Relaxed structures from a DFT study of the 180° domain wall on (010) in polar orthorhombic (Pca21) Zr0.750Ce0.250O2

They can include metastable forms and reference structures, such as a clean host or a free molecule. Learned potentials proposed many of the starting structures, and made any amorphous part.

The alloy with the wall at one place (14 Ce, 112 O and 42 Zr atoms), relaxed in r2SCAN+rVV10:
168
Lattice="5.2031 5.3326 0 -5.2031 5.3326 0 -0.2395 0.0009 36.0929" pbc="T T T"
O -1.431 6.854 0.136
O 1.141 1.309 0.184
O 1.202 6.666 0.253
O 3.783 6.683 0.274
Zr -0.139 8.208 1.147
Zr -0.069 2.792 1.206
Zr 2.468 5.153 1.176
Ce -2.647 5.206 1.268
O 4.309 4.602 2.111
O 1.817 3.338 2.216
O -0.649 4.607 2.2
O 1.616 8.757 2.364
O -0.892 2.017 2.915
O -0.845 7.265 2.881
O 1.825 6.04 2.95
O -3.369 6.112 3.043
Ce -0.101 0.125 3.925
Zr -0.074 5.536 3.923
Zr 2.492 7.807 3.956
Zr -2.694 7.877 3.974
O -1.397 3.925 4.89
O 1.196 4.126 4.896
O -1.427 9.187 5.028
O -3.951 4.032 5.076
O -1.381 6.573 5.311
O 1.182 6.755 5.323
O 1.214 1.497 5.367
O 3.736 6.606 5.396
Zr -0.157 2.867 6.298
Zr -2.624 5.165 6.31
Zr 2.425 5.168 6.319
Zr -0.058 8.139 6.337
O 1.547 3.513 7.316
O -0.888 4.613 7.338
O 4.066 4.367 7.447
O 1.613 8.856 7.517
O -3.326 6.16 7.917
O -0.891 1.959 7.981
O -0.633 7.179 8.027
O 1.808 6.072 8.056
Ce 0.029 0.097 8.966
Ce -2.525 8.001 8.962
Zr -0.031 5.457 9.104
Zr 2.513 7.798 9.119
O -1.357 4.025 10.024
O 1.284 4.092 10.133
O 1.266 9.176 10.225
O -1.288 9.402 10.279
O 1.267 1.406 10.384
O -1.234 6.639 10.478
O 3.785 6.614 10.454
O 1.276 6.684 10.527
Zr 2.593 5.176 11.533
Ce -0.082 2.799 11.551
Ce -2.712 5.295 11.621
Zr -0.022 8.109 11.559
O 0.818 4.639 12.649
O -1.919 8.694 12.565
O 0.58 9.858 12.62
O -1.904 3.47 12.688
O 0.988 1.756 13.201
O 3.467 6.148 13.189
O -1.676 6.132 13.337
O 0.824 7.262 13.27
Zr 0 0.183 14.285
Zr 0.055 5.512 14.309
Zr -2.54 7.842 14.299
Zr 2.586 7.801 14.289
O -1.28 9.453 15.241
O -3.872 3.901 15.271
O 1.324 3.878 15.29
O -1.267 4.113 15.322
O -1.291 1.441 15.642
O 1.338 6.534 15.661
O -3.895 6.574 15.665
O -1.263 6.804 15.696
Zr -0.018 2.84 16.622
Zr 2.65 5.148 16.639
Zr -2.617 5.162 16.611
Zr 0.048 8.198 16.635
O -4.364 4.597 17.688
O -1.618 8.866 17.677
O -1.73 3.509 17.781
O 1.022 4.376 17.763
O -1.962 6.16 18.244
O 0.514 1.854 18.32
O 3.264 6.085 18.346
O 0.798 7.261 18.268
Zr -0.124 0.113 19.333
Ce 2.402 2.62 19.301
Ce -0.151 5.452 19.343
Zr 2.522 7.829 19.381
O 3.779 4.203 20.448
O 1.139 9.189 20.36
O -1.525 4.048 20.507
O 1.106 3.893 20.586
O -4.099 6.501 20.75
O -1.437 1.459 20.756
O 1.229 6.588 20.789
O -1.422 6.778 20.781
Zr -0.228 2.792 21.822
Zr -2.835 5.158 21.761
Zr 2.5 5.2 21.818
Zr -0.115 8.178 21.767
O -4.504 4.559 22.843
O -1.76 8.878 22.847
O -1.831 3.542 23.001
O 0.911 4.336 22.996
O -2.1 6.195 23.322
O 0.655 7.238 23.405
O 0.401 1.798 23.465
O 3.16 6.128 23.488
Ce 2.232 2.635 24.434
Ce -0.345 5.396 24.446
Zr 4.938 5.431 24.54
Zr 2.358 7.826 24.56
O 1.027 9.252 25.507
O 3.576 4.23 25.612
O -1.658 4.033 25.679
O 0.949 3.871 25.772
O 1.07 6.55 25.894
O -1.674 6.668 25.886
O 3.594 6.79 25.94
O 0.92 1.168 25.969
Zr -2.925 5.162 26.948
Zr -0.365 2.795 27.006
Zr 2.267 5.221 27.005
Ce -0.322 8.091 27.006
O 3.042 3.498 27.98
O -2.149 3.399 28.051
O 0.495 4.55 28.132
O -4.63 4.604 28.116
O -2.017 6.092 28.573
O 0.332 1.859 28.67
O 3.049 6.055 28.705
O 0.532 7.199 28.745
Ce 2.21 2.528 29.703
Zr 4.852 5.471 29.72
Zr 2.285 7.865 29.719
Zr -0.345 5.465 29.754
O 0.844 3.901 30.81
O -1.688 4.117 30.771
O 3.635 4.091 30.752
O 0.98 9.204 30.791
O 0.892 1.172 31.15
O -1.632 1.509 31.058
O 0.912 6.602 31.07
O -1.639 6.685 31.222
Zr -2.995 5.14 32.137
Zr -0.332 8.163 32.114
Zr -0.408 2.803 32.164
Ce 2.251 5.242 32.203
O -2.183 3.422 33.232
O 0.396 4.491 33.172
O -2.146 8.645 33.196
O 0.334 9.938 33.167
O 0.554 7.23 33.742
O 0.337 1.962 33.883
O -2.423 6.056 33.907
O 3.065 6.09 34.002
Ce -0.43 5.476 34.832
Zr -0.314 0.163 34.91
Zr 2.203 2.548 34.866
Zr 2.273 7.796 34.965
O 3.55 3.998 35.843
O 0.986 4.014 35.938
O 0.936 9.326 35.867
O -1.644 3.828 35.973

The alloy with the wall at one place (14 Ce, 112 O and 42 Zr atoms), relaxed in r2SCAN+rVV10:
168
Lattice="5.2031 5.3326 0 -5.2031 5.3326 0 -0.2395 0.0009 36.0929" pbc="T T T"
O -1.345 6.849 0.135
O 1.229 1.306 0.183
O 1.289 6.661 0.252
O 3.87 6.677 0.272
Zr -0.053 8.202 1.149
Zr 0.016 2.787 1.208
Zr 2.554 5.149 1.177
Ce -2.559 5.202 1.271
O 4.389 4.592 2.116
O 1.895 3.339 2.223
O -0.568 4.598 2.205
O 1.699 8.754 2.368
O -0.813 2.009 2.911
O -0.762 7.255 2.877
O 1.909 6.035 2.95
O -3.294 6.115 3.036
Ce -0.018 0.123 3.924
Zr 0.018 5.525 3.928
Zr 2.579 7.804 3.958
Zr -2.603 7.875 3.973
O -1.304 3.911 4.898
O 1.29 4.128 4.926
O -1.336 9.179 5.039
O -3.861 4.037 5.077
O -1.299 6.554 5.298
O 1.268 6.758 5.32
O 1.3 1.515 5.359
O 3.822 6.595 5.396
Zr -0.075 2.856 6.311
Zr -2.549 5.166 6.309
Zr 2.519 5.169 6.338
Zr 0.031 8.133 6.343
O 1.549 3.585 7.408
O -0.87 4.578 7.372
O 4.117 4.328 7.479
O 1.671 8.861 7.534
O -3.289 6.188 7.88
O -0.817 1.925 7.971
O 1.897 6.106 8.048
O -0.568 7.133 7.98
Ce -5.077 5.405 8.99
Ce -2.416 7.979 8.951
Zr 0.114 5.418 9.055
Zr 2.643 7.835 9.127
O -1.194 3.896 10.05
O -3.806 4.001 10.204
O 1.423 4.23 10.22
O -1.192 9.21 10.315
O -1.078 6.55 10.418
O -3.766 6.742 10.382
O 3.933 6.537 10.461
O 1.414 6.801 10.518
Ce 0.148 2.714 11.61
Ce -2.467 5.236 11.586
Zr 2.681 5.244 11.59
Zr 0.074 8.113 11.571
O 2.007 3.5 12.637
O -0.716 9.908 12.636
O -0.7 4.49 12.699
O 1.761 8.748 12.699
O 1.685 6.099 13.231
O -3.656 6.289 13.193
O -0.941 7.141 13.152
O -1.028 1.802 13.266
Zr -0.084 0.182 14.287
Zr -0.032 5.506 14.32
Zr -2.635 7.831 14.306
Zr 2.517 7.804 14.301
O -1.382 3.87 15.255
O -3.981 4.136 15.294
O 1.241 4.095 15.284
O -1.362 9.225 15.313
O -1.364 6.556 15.627
O 1.25 1.466 15.679
O 3.851 6.555 15.714
O 1.24 6.756 15.678
Zr -0.102 2.834 16.627
Zr -2.69 5.152 16.631
Zr 2.573 5.151 16.639
Zr -0.012 8.206 16.644
O -0.938 4.556 17.601
O 1.584 3.571 17.731
O 1.788 8.709 17.657
O -0.866 9.878 17.733
O -3.445 6.007 18.33
O -0.703 7.226 18.27
O -0.716 1.99 18.416
O 2.024 6.109 18.36
Ce 0.069 5.387 19.318
Zr -0.072 0.217 19.401
Ce -2.584 7.857 19.362
Zr 2.57 7.852 19.394
O -3.967 3.944 20.341
O 3.902 4.141 20.431
O -1.4 3.975 20.458
O 1.26 3.919 20.562
O -1.341 1.306 20.799
O -3.993 6.648 20.845
O -1.313 6.618 20.834
O 1.335 6.741 20.799
Zr -2.715 5.139 21.739
Zr -0.114 2.788 21.799
Zr 2.606 5.167 21.819
Zr -0.004 8.205 21.771
O -4.487 4.593 22.808
O -1.747 8.813 22.786
O -1.825 3.502 22.937
O 0.929 4.352 22.948
O -2.102 6.136 23.385
O 0.69 7.263 23.438
O 0.396 1.849 23.527
O 3.184 6.07 23.528
Ce 2.302 2.614 24.445
Ce -0.263 5.405 24.45
Zr -0.182 0.109 24.556
Zr 2.444 7.811 24.559
O 1.121 9.262 25.496
O 3.667 4.21 25.6
O -1.567 4.015 25.662
O 1.038 3.878 25.764
O 1.157 6.553 25.901
O -1.584 6.657 25.901
O -1.521 1.441 25.953
O -4.191 6.508 25.988
Zr -2.833 5.151 26.946
Zr -0.275 2.795 27.006
Zr 2.357 5.214 26.999
Ce -0.231 8.094 27.005
O -2.077 3.387 28.039
O 3.114 3.484 27.967
O -4.554 4.61 28.108
O 0.567 4.554 28.122
O -1.945 6.077 28.585
O 0.401 1.865 28.681
O 3.121 6.042 28.712
O 0.603 7.206 28.753
Zr -0.266 0.136 29.722
Ce -2.907 7.852 29.704
Zr 2.37 7.857 29.72
Zr -0.26 5.462 29.756
O 3.723 4.083 30.75
O 0.932 3.898 30.806
O -1.601 4.108 30.767
O 1.067 9.201 30.789
O -1.545 1.502 31.059
O 1.002 6.599 31.071
O -4.223 6.501 31.151
O -1.55 6.677 31.224
Zr -2.907 5.134 32.136
Zr -0.244 8.159 32.115
Zr -0.321 2.798 32.164
Ce 2.338 5.236 32.204
O -2.097 3.416 33.231
O 0.481 4.487 33.169
O -2.059 8.639 33.195
O 0.421 9.933 33.166
O 0.64 7.225 33.742
O 0.424 1.958 33.882
O -2.337 6.05 33.906
O 3.151 6.085 34.001
Ce -0.343 5.471 34.832
Zr -0.227 0.158 34.911
Zr -2.913 7.875 34.867
Zr 2.359 7.791 34.966
O 3.637 3.993 35.844
O 1.073 4.009 35.939
O 1.023 9.322 35.868
O -1.557 3.823 35.974

The alloy with the wall at one place (14 Ce, 112 O and 42 Zr atoms), relaxed in r2SCAN+rVV10:
168
Lattice="5.2031 5.3326 0 -5.2031 5.3326 0 -0.2395 0.0009 36.0929" pbc="T T T"
O -1.28 6.844 0.136
O -3.912 6.637 0.186
O -1.27 1.342 0.277
O 1.352 6.66 0.255
Zr 0.072 2.783 1.214
Zr 2.609 5.149 1.183
Zr 0.004 8.199 1.153
Ce -2.502 5.203 1.276
O 4.439 4.588 2.118
O 1.944 3.338 2.226
O -0.518 4.593 2.21
O 1.747 8.752 2.369
O -0.773 2.009 2.915
O -0.723 7.251 2.878
O 1.951 6.03 2.955
O -3.259 6.112 3.037
Ce 0.016 0.121 3.929
Zr 0.051 5.524 3.934
Zr 2.612 7.801 3.962
Zr -2.57 7.871 3.978
O -1.277 3.909 4.902
O 1.318 4.125 4.928
O -1.308 9.176 5.042
O -3.834 4.034 5.081
O -1.274 6.55 5.301
O 1.293 6.757 5.322
O 1.325 1.513 5.361
O 3.847 6.59 5.398
Zr -0.056 2.85 6.316
Zr -2.53 5.167 6.315
Zr 2.537 5.168 6.342
Zr 0.05 8.128 6.348
O 1.567 3.579 7.405
O -0.855 4.574 7.376
O 4.129 4.325 7.481
O 1.682 8.858 7.539
O -3.286 6.181 7.883
O -0.814 1.924 7.973
O 1.898 6.099 8.049
O -0.565 7.133 7.984
Ce -5.081 5.403 8.993
Ce -2.418 7.975 8.956
Zr 0.111 5.417 9.062
Zr 2.639 7.833 9.13
O -1.206 3.893 10.056
O -3.819 3.999 10.212
O 1.412 4.23 10.227
O -1.204 9.204 10.323
O -1.09 6.542 10.42
O -3.777 6.745 10.384
O 3.921 6.527 10.46
O 1.402 6.803 10.517
Ce 0.121 2.705 11.614
Ce -2.491 5.24 11.594
Zr 2.659 5.25 11.601
Zr 0.049 8.102 11.58
O 1.954 3.516 12.653
O -0.755 4.462 12.716
O 1.71 8.764 12.715
O -0.768 9.881 12.654
O -1.012 7.121 13.139
O -1.109 1.769 13.239
O 1.605 6.111 13.215
O -3.725 6.302 13.177
Zr -0.135 0.178 14.287
Zr -0.085 5.498 14.321
Zr -2.689 7.829 14.306
Zr 2.465 7.797 14.301
O -1.439 3.852 15.267
O -4.041 4.139 15.31
O 1.186 4.103 15.296
O -1.418 9.21 15.331
O -1.426 6.535 15.618
O 1.19 1.475 15.665
O 3.791 6.533 15.705
O 1.179 6.765 15.675
Zr -0.171 2.821 16.641
Zr -2.757 5.157 16.638
Zr 2.502 5.15 16.653
Zr -0.085 8.193 16.65
O -1.058 4.509 17.641
O 1.661 8.733 17.698
O 1.47 3.594 17.761
O 4.208 4.498 17.791
O -0.815 7.181 18.239
O -3.554 6.043 18.296
O 1.925 6.125 18.342
O -0.818 1.94 18.386
Ce 0.005 5.387 19.324
Zr -0.112 0.185 19.408
Ce -2.645 7.871 19.359
Zr 2.528 7.869 19.374
O -1.4 3.816 20.436
O -3.968 4.123 20.371
O -1.298 9.294 20.501
O 1.27 4.083 20.591
O 1.16 1.394 20.822
O -1.388 6.587 20.833
O 3.827 6.562 20.794
O 1.28 6.815 20.774
Zr -0.126 2.802 21.818
Zr -2.734 5.155 21.772
Zr 2.608 5.195 21.836
Zr -0.007 8.178 21.793
O -3.454 3.406 22.814
O -1.006 4.529 22.766
O -0.905 9.869 22.935
O 1.504 3.621 22.98
O -0.705 7.228 23.442
O -3.505 6.048 23.454
O 1.979 6.163 23.485
O -0.771 1.972 23.578
Ce 0.059 5.338 24.437
Ce -2.62 7.848 24.508
Zr -0.092 0.209 24.621
Zr 2.55 7.88 24.562
O -3.949 4.003 25.5
O -1.396 3.957 25.624
O 3.828 4.178 25.62
O 1.241 3.902 25.766
O -1.394 6.521 25.919
O 1.335 6.691 25.917
O -1.361 1.32 25.997
O -4.012 6.642 26.044
Zr -2.676 5.126 26.935
Zr -0.113 2.807 26.997
Zr 2.51 5.214 27.009
Ce -0.09 8.109 27.023
O -1.988 3.369 28.01
O -1.982 8.807 27.966
O -4.453 4.643 28.101
O 0.652 4.576 28.095
O -1.856 6.067 28.61
O 0.461 1.898 28.723
O 3.197 6.025 28.753
O 0.693 7.223 28.778
Zr -0.162 0.139 29.732
Ce -2.802 7.842 29.712
Zr 2.483 7.857 29.727
Zr -0.155 5.464 29.763
O 1.035 3.904 30.8
O -1.498 4.1 30.763
O 1.17 9.205 30.79
O -1.378 9.408 30.752
O -1.444 1.498 31.076
O 1.105 6.605 31.079
O -4.12 6.505 31.164
O -1.446 6.666 31.233
Zr -2.812 5.128 32.14
Zr -0.148 8.16 32.118
Zr -0.223 2.8 32.164
Ce 2.435 5.231 32.205
O -2.01 3.414 33.232
O 0.566 4.492 33.167
O -4.701 4.603 33.167
O -1.977 8.632 33.196
O 0.713 7.227 33.752
O 0.497 1.958 33.888
O -2.265 6.048 33.91
O 3.222 6.081 34.009
Ce -0.273 5.467 34.833
Zr -0.157 0.156 34.914
Zr -2.842 7.874 34.868
Zr 2.428 7.79 34.97
O -1.502 9.323 35.846
O -4.117 3.988 35.872
O 1.136 4.007 35.942
O -1.494 3.823 35.977
